Relaxed point defects in LiTi2Cu3O6 (C2/m)

Each is one defect in a periodic cell, named by the atoms that it adds and removes. Nearby atoms may have rearranged, and its site needn't be the most stable one. Unless it was free, the lattice is the bulk crystal's, which may come from another functional.

One O vacancy (Cu24Li8O47Ti16, charge +2), loosely relaxed in r2SCAN:
95
Lattice="10.3663 0 -0.0067 -1.7298 8.9537 5.7123 -1.7298 -8.9537 5.7123" pbc="T T T"
Li 5.133 -0.002 0.036
O 9.412 -1.538 1.023
O 7.004 0.002 1.02
O 9.407 1.535 1.022
Cu 1.771 -2.784 2.844
Cu 4.322 -1.572 2.804
Cu 6.956 -0.002 2.849
Cu 4.294 1.561 2.809
Cu 1.774 2.806 2.845
Cu 4.308 -4.512 2.875
Cu 9.473 -4.498 2.875
Cu 6.936 -2.985 2.873
Cu 9.435 -1.502 2.852
Cu 9.421 1.502 2.85
Cu 6.941 2.983 2.871
Cu 4.306 4.507 2.874
Cu 9.479 4.496 2.876
Cu 2.427 -0.037 3.045
O 1.798 -5.9 4.621
O 4.399 -1.596 4.639
O 4.391 1.593 4.641
O 1.796 5.898 4.62
O 4.323 -7.332 4.702
O 6.971 -6.078 4.688
O -0.989 -4.536 4.703
O 4.197 -4.487 4.698
O 6.963 -2.914 4.691
O 1.796 -2.84 4.667
O -0.807 -1.588 4.679
O 1.573 -0.003 4.693
O 6.801 -0.004 4.67
O -0.814 1.59 4.676
O 1.8 2.845 4.669
O 6.969 2.913 4.689
O -0.991 4.53 4.705
O 4.196 4.479 4.697
O 6.969 6.079 4.689
O 4.331 7.33 4.702
Ti 0.914 -7.248 5.443
Ti 0.918 7.249 5.451
Ti 6.003 -7.47 5.648
Ti -1.707 -2.994 5.636
Li 6.052 -4.453 5.705
Li 0.873 -4.387 5.692
Ti 3.465 -2.944 5.664
Ti 6.076 -1.495 5.747
Li -1.73 -0.002 5.723
Ti 0.863 1.477 5.719
Ti 6.076 1.49 5.707
Ti 3.467 2.941 5.7
Ti -1.706 2.99 5.673
Li 0.873 4.388 5.701
Li 6.053 4.45 5.702
Ti 6.008 7.472 5.675
Ti 8.583 -5.988 5.814
Ti 3.507 -5.905 5.842
Ti 0.864 -1.476 5.762
Li 3.468 0 5.785
Ti 3.513 5.904 5.82
Ti 8.585 5.984 5.79
O 2.442 -7.351 6.696
O -0.047 -6.196 6.74
O -0.051 -2.913 6.71
O 5.114 -2.872 6.743
O 7.73 -1.611 6.742
O 5.299 0.002 6.721
O 7.722 1.609 6.742
O -0.047 2.907 6.712
O 5.12 2.867 6.742
O -0.049 6.201 6.74
O 2.45 7.349 6.693
O 5.143 -6.048 6.766
O 7.911 -4.49 6.773
O 2.692 -4.441 6.763
O 2.543 -1.584 6.757
O 0.109 0.004 6.787
O 2.536 1.581 6.756
O 2.695 4.445 6.765
O 7.911 4.495 6.774
O 5.142 6.042 6.767
Cu 0.021 -3.01 8.516
Cu 5.117 -0.001 8.526
Cu 0.028 3 8.518
Cu 5.178 -2.933 8.571
Cu 2.59 -1.561 8.585
Cu -2.583 -1.505 8.574
Cu -0.122 0.003 8.612
Cu -2.591 1.503 8.576
Cu 2.581 1.557 8.585
Cu 5.185 2.931 8.57
O 4.995 -0.004 10.342
O -2.562 -1.522 10.413
O -2.567 1.521 10.415
O -0.219 -0.001 10.473
Li 6.757 -0.002 11.201

One O vacancy (Cu24Li8O47Ti16, charge +1, atomic moments summing to 0.6 μB), relaxed in r2SCAN:
95
Lattice="10.3663 0 -0.0067 -1.7298 8.9537 5.7123 -1.7298 -8.9537 5.7123" pbc="T T T"
Li 5.152 -0.001 0.034
O 9.435 -1.551 1.019
O 7.031 0.002 1.02
O 9.431 1.546 1.018
Cu 1.736 -2.747 2.841
Cu 4.174 -1.409 2.824
Cu 1.878 -0.006 2.815
Cu 6.95 -0.002 2.845
Cu 4.165 1.406 2.824
Cu 1.741 2.749 2.841
Cu 9.467 -4.501 2.864
Cu 6.961 -2.999 2.871
Cu -0.806 -1.427 2.851
Cu -0.818 1.428 2.851
Cu 6.965 2.999 2.867
Cu 9.472 4.499 2.864
O 1.8 -5.946 4.648
O 4.377 1.575 4.65
O 1.797 5.946 4.648
O 4.348 -7.335 4.703
O 6.98 -6.073 4.677
O -0.988 -4.511 4.691
O 4.198 -4.491 4.696
O 1.782 -2.851 4.67
O 6.965 -2.902 4.685
O -0.793 -1.573 4.681
O 4.383 -1.574 4.651
O 1.595 -0.006 4.711
O 6.798 -0.006 4.662
O -0.8 1.576 4.68
O 1.79 2.853 4.668
O 6.972 2.903 4.683
O -0.99 4.504 4.692
O 4.197 4.483 4.696
O 6.977 6.074 4.678
O 4.355 7.332 4.705
Ti 0.908 -7.287 5.514
Ti 0.912 7.284 5.528
Ti 6.021 -7.467 5.645
Ti -1.699 -2.975 5.637
Ti 3.467 -2.949 5.626
Li 6.06 -4.453 5.695
Li 0.866 -4.401 5.708
Ti 6.069 -1.497 5.744
Li -1.728 -0.002 5.727
Ti 0.887 1.469 5.724
Ti 6.07 1.49 5.689
Ti 3.473 2.946 5.67
Ti -1.697 2.973 5.683
Li 0.866 4.399 5.708
Li 6.061 4.45 5.692
Ti 6.025 7.47 5.675
Ti 8.596 -5.973 5.804
Ti 0.885 -1.469 5.777
Li 3.468 -0.002 5.751
Ti 3.51 5.92 5.844
Ti 8.599 5.969 5.776
Ti 3.503 -5.92 5.867
O 2.488 -7.351 6.706
O -0.042 -6.118 6.73
O -0.063 -2.902 6.729
O 5.115 -2.876 6.73
O 7.727 -1.601 6.743
O 5.307 0.004 6.724
O 7.719 1.599 6.741
O -0.056 2.897 6.73
O 5.122 2.869 6.728
O -0.044 6.114 6.73
O 2.492 7.347 6.706
O 5.164 -6.047 6.763
O 7.904 -4.479 6.761
O 2.704 -4.442 6.765
O 2.55 -1.594 6.761
O 0.111 0.004 6.799
O 2.543 1.59 6.759
O 2.706 4.445 6.766
O 7.904 4.483 6.762
O 5.161 6.042 6.766
Cu 0.021 -2.98 8.54
Cu 5.158 0.001 8.533
Cu 0.033 2.973 8.541
Cu 2.586 -4.422 8.587
Cu 5.18 -2.948 8.559
Cu 2.601 -1.578 8.588
Cu -2.582 -1.492 8.58
Cu -0.12 0.003 8.618
Cu -2.591 1.491 8.579
Cu 2.59 1.572 8.587
Cu 5.193 2.941 8.557
Cu 2.582 4.418 8.587
O 5.026 -0.004 10.348
O -2.551 -1.529 10.421
O -2.554 1.528 10.42
O -0.201 -0.002 10.473
Li 6.789 -0.001 11.26

One Cu vacancy (Cu23Li8O48Ti16, charge -1), loosely relaxed in r2SCAN:
95
Lattice="10.3663 0 -0.0067 -1.7298 8.9537 5.7123 -1.7298 -8.9537 5.7123" pbc="T T T"
O 4.268 -1.584 1.029
O 9.454 -1.597 1.025
O 1.857 0.016 1.024
O 7.025 0.009 1.036
O 4.251 1.591 1.017
O 9.439 1.565 1.026
Cu 1.717 -2.981 2.832
Cu 1.734 0.033 2.845
Cu 9.498 1.421 2.847
Cu 6.815 2.893 2.85
Cu -0.866 -4.477 2.856
Cu 6.914 -2.98 2.871
Cu -0.864 -1.528 2.855
Cu 4.32 -1.517 2.851
Cu 6.904 0.031 2.857
Cu 4.316 1.547 2.851
Cu 1.823 2.892 2.851
O -1.011 4.475 4.645
O 1.791 -6.052 4.657
O 6.972 -6.054 4.696
O -0.995 -4.477 4.686
O 4.192 -4.478 4.677
O 1.788 -2.901 4.658
O 6.97 -2.898 4.696
O -0.815 -1.597 4.678
O 4.371 -1.584 4.674
O 1.611 0.007 4.665
O 6.778 0.013 4.677
O -0.808 1.566 4.675
O 4.383 1.593 4.685
O 1.787 2.879 4.677
O 6.942 2.886 4.668
O 4.204 4.476 4.672
O 1.784 6.074 4.678
O 6.94 6.069 4.669
Ti 0.85 -7.458 5.606
Ti 6.065 -7.454 5.643
Ti 0.85 -1.493 5.622
Ti 8.634 3.036 5.591
Ti 8.633 5.918 5.581
Ti 3.458 -5.978 5.746
Li 0.864 -4.477 5.684
Ti 3.457 -2.976 5.728
Ti 6.067 -1.5 5.659
Li 3.453 0 5.707
Li 8.636 0 5.704
Ti 3.449 2.977 5.687
Li 0.857 4.477 5.659
Li 6.041 4.477 5.731
Ti 3.448 5.978 5.669
Ti -1.729 -5.922 5.835
Li 6.047 -4.477 5.755
Ti -1.729 -3.032 5.824
Ti 0.839 1.501 5.755
Ti 6.056 1.494 5.793
Ti 0.841 7.455 5.772
Ti 6.055 7.458 5.807
O -0.035 -6.069 6.744
O 5.122 -6.074 6.736
O 2.702 -4.476 6.741
O -0.037 -2.885 6.746
O 5.119 -2.879 6.736
O 2.523 -1.593 6.729
O 7.712 -1.564 6.74
O 0.128 -0.013 6.737
O 5.296 -0.007 6.749
O 2.535 1.584 6.741
O 7.721 1.599 6.736
O -0.065 2.898 6.718
O 2.713 4.479 6.738
O 7.898 4.477 6.733
O -0.066 6.054 6.719
O 7.918 -4.475 6.767
O 5.118 2.901 6.758
O 5.115 6.052 6.758
Cu -0.008 2.981 8.543
Cu 2.589 -4.478 8.563
Cu 0.089 -2.892 8.565
Cu 5.084 -2.893 8.562
Cu 2.59 -1.547 8.562
Cu -2.592 -1.422 8.568
Cu 0.002 -0.031 8.557
Cu 5.172 -0.032 8.569
Cu 2.586 1.518 8.563
Cu 7.771 1.531 8.559
Cu 5.189 2.983 8.583
Cu 2.588 4.477 8.564
O -2.533 -1.567 10.39
O 2.655 -1.591 10.396
O -0.119 -0.01 10.378
O 5.049 -0.016 10.39
O -2.547 1.596 10.389
O 2.639 1.584 10.386
Li -3.46 0 11.422
Li 1.723 0 11.419

One interstitial O atom (Cu24Li8O49Ti16, charge -2), loosely relaxed in r2SCAN:
97
Lattice="10.3663 0 -0.0067 -1.7298 8.9537 5.7123 -1.7298 -8.9537 5.7123" pbc="T T T"
O 9.484 -1.611 1.024
O 7.068 0.012 1.013
O 1.667 0.226 0.953
O 4.234 1.592 1.014
O 2.604 -1.468 2.396
Cu -0.781 -4.453 2.848
Cu 6.864 -2.878 2.849
Cu 4.597 -1.51 2.828
Cu 6.878 -0.065 2.837
Cu 1.537 0.183 2.844
Cu -0.83 1.495 2.845
Cu 4.292 1.549 2.835
Cu 1.714 2.89 2.841
Cu 6.92 2.94 2.821
Cu 4.378 4.461 2.845
Cu 1.601 -3.193 2.872
Cu -0.849 -1.534 2.86
O 6.952 2.878 4.644
O -1.036 4.397 4.619
O 1.813 -6.025 4.663
O 6.968 -6.042 4.654
O 4.208 -4.496 4.657
O -0.983 -4.445 4.674
O 1.728 -2.934 4.725
O 6.962 -2.865 4.689
O -0.797 -1.566 4.695
O 4.434 -1.607 4.68
O 1.558 -0.017 4.694
O 6.789 -0.038 4.672
O -0.854 1.552 4.682
O 4.333 1.565 4.659
O 1.783 2.914 4.677
O 4.214 4.433 4.654
O 6.959 6.051 4.662
O 1.74 6.09 4.773
O -0.744 7.385 4.769
Ti 0.852 -7.489 5.559
Ti 6.055 -7.464 5.58
Ti 3.446 -2.974 5.554
Ti 8.637 -2.977 5.619
Ti 0.835 1.485 5.586
Ti 6.027 1.479 5.551
Li 0.844 4.461 5.643
Ti -1.681 5.971 5.577
Ti 3.447 6.006 5.55
Li 6.045 -4.485 5.679
Li 3.448 0.005 5.683
Li 8.62 0.002 5.715
Li 6.043 4.474 5.705
Ti -1.71 -5.959 5.802
Ti 3.435 -5.975 5.793
Li 0.869 -4.471 5.754
Ti 0.858 -1.488 5.827
Ti -1.749 2.987 5.814
Ti 3.445 3 5.805
Ti 6.072 7.424 5.815
Ti 6.042 -1.509 5.857
Ti 0.868 7.463 6.24
O 7.703 -7.349 6.718
O 5.142 -6.08 6.711
O -0.05 -6.006 6.721
O 2.733 -4.461 6.74
O 7.864 -4.451 6.714
O 5.109 -2.924 6.741
O 2.57 -1.573 6.703
O 5.279 0.014 6.735
O 2.512 1.582 6.724
O 7.678 1.552 6.697
O -0.07 2.871 6.728
O 5.138 2.864 6.718
O 2.738 4.503 6.735
O 7.845 4.456 6.718
O -0.145 5.801 6.69
O 5.16 6.03 6.722
O 2.813 7.421 6.656
O -0.099 -2.862 6.806
O 7.724 -1.586 6.792
O 0.123 0.015 6.8
Cu 7.709 -4.5 8.521
Cu 2.685 -1.54 8.517
Cu 2.585 1.532 8.546
Cu 7.744 1.581 8.51
Cu 5.185 2.926 8.542
Cu 5.151 -2.986 8.561
Cu -2.486 -1.53 8.639
Cu -0.048 -0.054 8.631
Cu 5.168 0.013 8.553
Cu -0.02 3.053 8.553
Cu 2.622 4.474 8.553
Cu -0.084 -2.851 8.65
O 2.742 -1.596 10.324
O -2.569 1.683 10.321
O 5.096 -0.012 10.373
O 2.63 1.577 10.371
O -0.124 -0.05 10.468
Li 1.761 -0.01 11.342
Li 6.909 0.016 11.35

One interstitial O atom (Cu24Li8O49Ti16, charge -1, atomic moments summing to 1 μB), loosely relaxed in r2SCAN:
97
Lattice="10.3663 0 -0.0067 -1.7298 8.9537 5.7123 -1.7298 -8.9537 5.7123" pbc="T T T"
O 9.476 -1.609 1.022
O 7.058 0.014 1.016
O 1.684 0.164 0.957
O 4.23 1.588 1.016
O 9.431 1.596 1.011
O 2.716 -1.458 2.461
Cu 6.888 -2.902 2.843
Cu 4.593 -1.532 2.808
Cu 6.908 -0.043 2.837
Cu 1.541 0.125 2.836
Cu -0.83 1.503 2.849
Cu 4.294 1.588 2.839
Cu 1.724 2.886 2.846
Cu 6.916 2.953 2.824
Cu 4.375 4.455 2.844
Cu -0.784 -4.446 2.853
Cu 1.586 -3.11 2.872
Cu -0.845 -1.54 2.859
O 6.958 2.887 4.648
O -1.025 4.412 4.629
O 1.801 -6.039 4.663
O 6.969 -6.045 4.656
O -0.985 -4.457 4.677
O 4.191 -4.5 4.65
O 1.724 -2.929 4.724
O 6.961 -2.866 4.675
O -0.796 -1.572 4.693
O 4.439 -1.62 4.666
O 1.548 -0.015 4.692
O 6.783 -0.039 4.66
O -0.849 1.568 4.686
O 4.336 1.575 4.662
O 1.786 2.904 4.676
O 4.215 4.43 4.654
O 6.951 6.061 4.663
O -0.745 7.382 4.746
O 1.739 6.098 4.764
Ti 6.031 1.483 5.549
Ti 3.461 5.988 5.517
Ti 8.678 5.975 5.548
Ti 0.847 -7.485 5.56
Ti 6.055 -7.46 5.577
Ti 3.433 -2.983 5.558
Ti 8.635 -2.979 5.616
Ti 0.836 1.491 5.595
Li 6.038 -4.483 5.677
Li 3.445 -0.001 5.669
Li 8.622 0.004 5.714
Li 0.847 4.472 5.663
Li 6.048 4.472 5.71
Ti -1.717 -5.964 5.81
Ti 3.436 -5.977 5.801
Li 0.863 -4.475 5.75
Ti 0.852 -1.485 5.84
Ti -1.753 2.993 5.825
Ti 3.44 2.99 5.826
Ti 6.073 7.436 5.82
Ti 6.041 -1.509 5.858
Ti 0.893 7.464 6.18
O 5.139 -6.077 6.713
O -0.051 -6.035 6.728
O 2.726 -4.462 6.739
O 7.868 -4.453 6.718
O 5.103 -2.921 6.736
O 2.57 -1.574 6.702
O 5.283 0.015 6.73
O 2.512 1.577 6.732
O 7.677 1.559 6.703
O -0.065 2.884 6.732
O 5.138 2.865 6.719
O 2.732 4.507 6.729
O 7.859 4.473 6.725
O -0.139 5.878 6.702
O 5.139 6.035 6.724
O 2.796 7.416 6.655
O -0.099 -2.866 6.801
O 7.724 -1.59 6.779
O 0.115 0.019 6.8
Cu 7.713 -4.496 8.527
Cu 2.674 -1.536 8.517
Cu 7.737 1.567 8.518
Cu 5.184 2.916 8.544
Cu 2.615 4.439 8.546
Cu 5.148 -2.979 8.558
Cu -0.08 -2.849 8.642
Cu -2.499 -1.529 8.622
Cu -0.05 -0.054 8.63
Cu 5.167 0.011 8.552
Cu 2.584 1.535 8.554
Cu -0.015 3.036 8.556
O 2.732 -1.596 10.327
O -2.569 1.668 10.333
O 5.084 -0.015 10.374
O 2.628 1.579 10.378
O -0.129 -0.056 10.467
Li 1.755 -0.001 11.347
Li 6.906 0.01 11.351

One interstitial Li atom (Cu24Li9O48Ti16, charge +1), loosely relaxed in r2SCAN:
97
Lattice="10.3663 0 -0.0067 -1.7298 8.9537 5.7123 -1.7298 -8.9537 5.7123" pbc="T T T"
Li 5.183 -0.001 0.018
O 4.292 -1.593 1.036
O 7.052 0.019 1.05
O 4.247 1.577 1.045
O 9.449 -1.609 1.066
O 1.898 0.015 1.102
O 9.409 1.602 1.077
Li 0.023 0.009 1.202
Cu -0.861 -4.476 2.873
Cu 4.319 -4.473 2.871
Cu 6.885 -2.953 2.864
Cu 1.701 -2.937 2.876
Cu 9.43 -1.7 2.897
Cu 4.342 -1.534 2.861
Cu 1.962 -0.012 2.938
Cu 6.922 0.003 2.87
Cu 4.285 1.535 2.871
Cu 9.372 1.692 2.909
Cu 1.762 2.942 2.879
Cu 6.935 2.966 2.865
Cu -0.865 4.475 2.872
Cu 4.317 4.474 2.869
O 4.343 -7.365 4.707
O 6.989 -6.07 4.691
O 1.795 -6.05 4.704
O -0.983 -4.51 4.696
O 4.188 -4.503 4.69
O 1.758 -2.881 4.699
O 6.939 -2.897 4.687
O -0.791 -1.581 4.71
O 4.391 -1.583 4.684
O 1.633 -0.02 4.725
O 6.793 -0.02 4.689
O -0.827 1.603 4.72
O 4.353 1.602 4.693
O 1.803 2.896 4.705
O 6.983 2.911 4.689
O -0.981 4.457 4.696
O 4.203 4.452 4.688
O 1.761 6.062 4.7
O 6.957 6.086 4.688
Ti 0.884 -7.453 5.616
Ti 6.02 -7.447 5.602
Ti 3.449 -2.977 5.599
Ti 8.628 -2.98 5.588
Ti 0.867 1.488 5.616
Ti 6.045 1.501 5.588
Ti 3.455 5.949 5.595
Ti 8.635 5.951 5.6
Li 0.86 -4.47 5.735
Li 6.039 -4.469 5.719
Li -1.73 -0.001 5.734
Li 3.453 -0.001 5.72
Li 0.868 4.468 5.735
Li 6.047 4.47 5.721
Ti 6.039 -1.49 5.84
Ti 6.022 7.45 5.839
Ti -1.729 -5.953 5.853
Ti 3.452 -5.951 5.856
Ti 0.863 -1.503 5.868
Ti -1.722 2.978 5.863
Ti 3.457 2.978 5.858
Ti 0.887 7.447 5.853
O 7.734 -1.608 6.735
O 5.273 0.019 6.731
O 7.699 1.583 6.746
O -0.051 -6.089 6.767
O 5.144 -6.063 6.752
O 2.704 -4.454 6.764
O 7.889 -4.459 6.755
O -0.076 -2.913 6.763
O 5.104 -2.899 6.75
O 2.554 -1.603 6.764
O 0.114 0.018 6.767
O 2.516 1.583 6.772
O -0.033 2.896 6.767
O 5.149 2.88 6.755
O 2.716 4.503 6.765
O 7.892 4.508 6.756
O 5.11 6.048 6.75
O -0.084 6.07 6.762
Cu -2.462 -1.714 8.546
Cu 4.924 0.01 8.515
Cu -0.027 -2.967 8.586
Cu 5.15 -2.95 8.575
Cu 2.615 -1.528 8.584
Cu -0.006 -0.005 8.585
Cu 2.562 1.521 8.594
Cu -2.515 1.72 8.558
Cu 5.205 2.938 8.578
Cu 0.015 2.951 8.59
Li 6.884 -0.01 10.181
O -2.506 -1.598 10.378
O 2.657 -1.576 10.41
O -0.143 -0.02 10.405
O 5.013 -0.016 10.354
O -2.545 1.602 10.39

One interstitial Cu atom (Cu25Li8O48Ti16, charge +1), loosely relaxed in r2SCAN:
97
Lattice="10.3663 0 -0.0067 -1.7298 8.9537 5.7123 -1.7298 -8.9537 5.7123" pbc="T T T"
Li 5.175 0 0.011
O 4.294 -1.598 1.028
O 7.053 0.02 1.034
O 4.254 1.582 1.039
O 9.424 -1.654 1.06
O 1.944 0.017 1.102
O 9.381 1.643 1.073
Cu 0.02 0.01 1.565
Cu -0.863 -4.484 2.866
Cu 4.315 -4.479 2.864
Cu 6.888 -2.956 2.857
Cu 1.693 -2.939 2.868
Cu 9.411 -1.753 2.908
Cu 4.346 -1.525 2.852
Cu 6.915 0.003 2.853
Cu 4.293 1.53 2.863
Cu 9.349 1.738 2.921
Cu 1.755 2.942 2.87
Cu 6.929 2.973 2.859
Cu -0.865 4.482 2.868
Cu 4.319 4.478 2.866
Cu 2.019 -0.006 2.956
O 4.332 -7.36 4.7
O 6.984 -6.063 4.677
O 1.794 -6.036 4.699
O -0.98 -4.5 4.688
O 4.188 -4.5 4.682
O 1.757 -2.877 4.691
O 6.942 -2.895 4.679
O -0.791 -1.582 4.717
O 4.39 -1.578 4.674
O 1.646 -0.019 4.736
O 6.792 -0.022 4.67
O -0.825 1.604 4.728
O 4.352 1.597 4.684
O 1.802 2.893 4.695
O 6.986 2.908 4.682
O -0.978 4.445 4.69
O 4.201 4.45 4.684
O 1.761 6.051 4.695
O 6.953 6.077 4.673
Ti 0.893 -7.443 5.604
Ti 6.005 -7.441 5.584
Ti 3.45 -2.973 5.587
Ti 8.624 -2.976 5.597
Ti 0.875 1.488 5.619
Ti 6.048 1.497 5.573
Ti 3.455 5.943 5.609
Ti 8.634 5.933 5.585
Li 0.86 -4.464 5.733
Li 6.039 -4.465 5.711
Li -1.727 -0.003 5.72
Li 3.458 -0.002 5.73
Li 0.867 4.461 5.73
Li 6.048 4.466 5.714
Ti -1.726 -5.937 5.825
Ti 6.038 -1.49 5.827
Ti 3.458 2.971 5.843
Ti 0.892 7.432 5.822
Ti 6.006 7.45 5.801
Ti 3.449 -5.94 5.856
Ti 0.864 -1.502 5.866
Ti -1.72 2.97 5.869
O 5.14 -6.055 6.745
O 5.106 -2.898 6.738
O 7.732 -1.595 6.729
O 5.282 0.02 6.722
O 7.695 1.569 6.738
O 5.15 2.877 6.741
O 5.105 6.046 6.742
O -0.055 -6.091 6.757
O 2.701 -4.446 6.761
O 7.889 -4.45 6.751
O -0.074 -2.915 6.761
O 2.559 -1.606 6.758
O 0.116 0.019 6.763
O 2.52 1.584 6.77
O -0.031 2.897 6.767
O 2.716 4.496 6.758
O 7.887 4.498 6.75
O -0.089 6.071 6.753
Cu -2.494 -1.655 8.544
Cu 5.002 0.013 8.516
Cu -0.032 -2.973 8.582
Cu 5.151 -2.953 8.561
Cu 2.617 -1.532 8.576
Cu -0.008 -0.002 8.578
Cu 2.564 1.528 8.589
Cu -2.549 1.656 8.554
Cu 5.204 2.934 8.564
Cu 0.015 2.957 8.587
O 5.008 -0.015 10.347
O -2.503 -1.611 10.372
O 2.647 -1.58 10.399
O -0.14 -0.018 10.396
Li 6.889 -0.008 10.445
O -2.539 1.617 10.383

One interstitial Ti atom (Cu24Li8O48Ti17, charge +4), loosely relaxed in r2SCAN:
97
Lattice="10.3663 0 -0.0067 -1.7298 8.9537 5.7123 -1.7298 -8.9537 5.7123" pbc="T T T"
Li 5.185 -0.032 0.036
Ti 0.063 -0.075 0.177
O 4.244 -1.603 1.042
O 9.518 -1.518 1.035
O 1.757 -0.029 1.047
O 7.087 -0.041 1.044
O 9.533 1.445 1.018
O 4.244 1.549 1.041
Cu -0.85 -4.499 2.883
Cu 4.316 -4.505 2.883
Cu 1.748 -2.96 2.855
Cu 6.933 -2.973 2.874
Cu -0.85 -1.488 2.882
Cu 4.314 -1.528 2.867
Cu 1.728 -0.019 2.891
Cu 6.972 -0.021 2.881
Cu -0.808 1.425 2.877
Cu 4.339 1.48 2.872
Cu 1.744 2.879 2.856
Cu 6.911 2.933 2.919
Cu -0.865 4.463 2.878
Cu 4.314 4.456 2.887
O 1.798 -6.067 4.68
O 7.004 -6.144 4.681
O -0.977 -4.528 4.696
O 4.203 -4.519 4.701
O 1.81 -2.912 4.684
O 6.99 -2.915 4.695
O -0.808 -1.604 4.697
O 4.386 -1.611 4.687
O 1.627 -0.023 4.707
O 6.798 -0.01 4.707
O -0.78 1.55 4.695
O 4.421 1.554 4.701
O 1.807 2.837 4.683
O 6.975 2.859 4.736
O -0.958 4.466 4.69
O 4.207 4.48 4.707
O 1.81 6.004 4.679
O 6.992 6.031 4.708
Ti 3.474 2.915 5.642
Ti 5.975 7.403 5.613
Ti 0.96 -7.431 5.674
Li 0.878 -4.457 5.738
Li 6.059 -4.454 5.731
Ti 3.489 -2.967 5.735
Ti -1.708 -2.924 5.741
Ti 0.902 -1.522 5.7
Ti 6.067 -1.494 5.679
Li -1.711 -0.022 5.722
Li 3.469 -0.019 5.703
Ti -1.709 2.875 5.674
Li 0.881 4.405 5.735
Li 6.067 4.419 5.719
Ti 0.969 7.346 5.652
Ti 5.938 -7.444 5.79
Ti -1.706 -5.857 5.785
Ti 3.458 -5.916 5.765
Ti 0.904 1.456 5.8
Ti 6.052 1.473 5.842
Ti -1.71 5.805 5.764
Ti 3.481 5.869 5.832
O -0.046 -6.117 6.734
O -0.046 -2.924 6.744
O -0.04 2.875 6.748
O -0.038 6.056 6.733
O 5.144 -6.076 6.802
O 2.723 -4.507 6.781
O 7.877 -4.507 6.77
O 5.134 -2.915 6.755
O 2.541 -1.625 6.766
O 7.725 -1.623 6.773
O 0.146 -0.039 6.773
O 5.312 -0.043 6.784
O 2.565 1.574 6.771
O 7.771 1.56 6.78
O 5.118 2.877 6.782
O 2.714 4.442 6.778
O 7.91 4.453 6.777
O 5.174 6.069 6.759
Cu 4.926 -0.437 8.543
Cu 0.033 -3.001 8.564
Cu 5.21 -3.012 8.584
Cu 2.563 -1.559 8.585
Cu -2.597 -1.532 8.601
Cu 0.02 -0.065 8.588
Cu -2.104 1.428 8.557
Cu 2.615 1.508 8.595
Cu 0.039 2.968 8.565
Cu 4.987 3.293 8.583
Li 6.098 1.384 9.449
O 2.631 -1.587 10.407
O -2.597 -1.48 10.449
O -0.114 -0.031 10.411
O 5.221 -0.028 10.392
O -2.599 1.407 10.4
O 2.682 1.551 10.425

One interstitial Ti atom (Cu24Li8O48Ti17, charge +3, atomic moments summing to 0.9 μB), loosely relaxed in r2SCAN:
97
Lattice="10.3663 0 -0.0067 -1.7298 8.9537 5.7123 -1.7298 -8.9537 5.7123" pbc="T T T"
Li 5.187 -0.032 0.031
Ti 0.068 -0.05 0.11
O 9.515 -1.554 1.048
O 7.093 -0.032 1.046
O 4.256 1.55 1.048
O 9.526 1.465 1.006
O 4.27 -1.6 1.05
O 1.801 -0.057 1.076
Cu -0.839 -4.492 2.883
Cu 4.309 -4.512 2.885
Cu 1.748 -2.976 2.865
Cu 6.967 -2.971 2.876
Cu -0.838 -1.527 2.891
Cu 4.3 -1.483 2.876
Cu 1.778 -0.047 2.909
Cu 6.966 -0.019 2.878
Cu -0.803 1.43 2.863
Cu 4.321 1.435 2.877
Cu 1.733 2.889 2.864
Cu 6.907 2.946 2.902
Cu -0.865 4.467 2.879
Cu 4.312 4.458 2.886
O 1.791 -6.075 4.68
O 6.992 -6.124 4.672
O -0.973 -4.509 4.698
O 4.199 -4.513 4.705
O 1.807 -2.916 4.693
O 6.994 -2.912 4.698
O -0.803 -1.607 4.709
O 4.38 -1.611 4.696
O 1.633 -0.024 4.721
O 6.797 -0.01 4.7
O -0.771 1.548 4.682
O 4.414 1.552 4.705
O 1.805 2.844 4.691
O 6.967 2.861 4.719
O -0.961 4.475 4.693
O 4.214 4.474 4.708
O 1.811 6.01 4.694
O 7.005 6.029 4.705
O 4.373 7.351 4.706
Ti -1.707 2.886 5.637
Ti 3.474 2.924 5.648
Ti 6.024 7.419 5.627
Ti 0.896 -7.479 5.7
Li 0.877 -4.469 5.735
Li 6.046 -4.466 5.717
Ti 3.491 -3.001 5.739
Ti 0.914 -1.524 5.706
Ti 6.06 -1.5 5.661
Li -1.711 -0.023 5.712
Li 3.471 -0.025 5.727
Li 0.89 4.408 5.734
Li 6.069 4.422 5.716
Ti 0.972 7.355 5.685
Ti 5.94 -7.431 5.796
Ti 3.402 -5.957 5.75
Ti -1.706 -5.854 5.767
Ti -1.704 -2.92 5.768
Ti 0.903 1.46 5.809
Ti 6.05 1.471 5.837
Ti -1.714 5.82 5.803
Ti 3.504 5.887 5.827
O -0.063 -6.11 6.744
O 7.773 1.56 6.749
O -0.05 2.872 6.744
O -0.027 6.034 6.744
O 5.141 -6.069 6.788
O 2.712 -4.51 6.78
O 7.876 -4.502 6.77
O -0.044 -2.925 6.758
O 5.139 -2.914 6.756
O 2.542 -1.628 6.774
O 7.723 -1.611 6.773
O 0.142 -0.037 6.772
O 5.313 -0.041 6.776
O 2.564 1.573 6.776
O 5.124 2.876 6.78
O 2.729 4.444 6.779
O 7.903 4.434 6.773
O 5.18 6.062 6.763
Cu 4.918 -0.436 8.53
Cu -2.11 1.449 8.525
Cu 0.04 -3.009 8.579
Cu 5.222 -3.012 8.584
Cu 2.565 -1.565 8.595
Cu -2.594 -1.528 8.601
Cu 0.012 -0.064 8.587
Cu 2.605 1.498 8.598
Cu 0.02 2.976 8.566
Cu 4.979 3.322 8.576
Li 6.082 1.404 9.436
O -2.579 -1.501 10.446
O -0.119 -0.044 10.406
O 5.181 -0.011 10.367
O -2.6 1.476 10.356
O 2.671 1.547 10.427
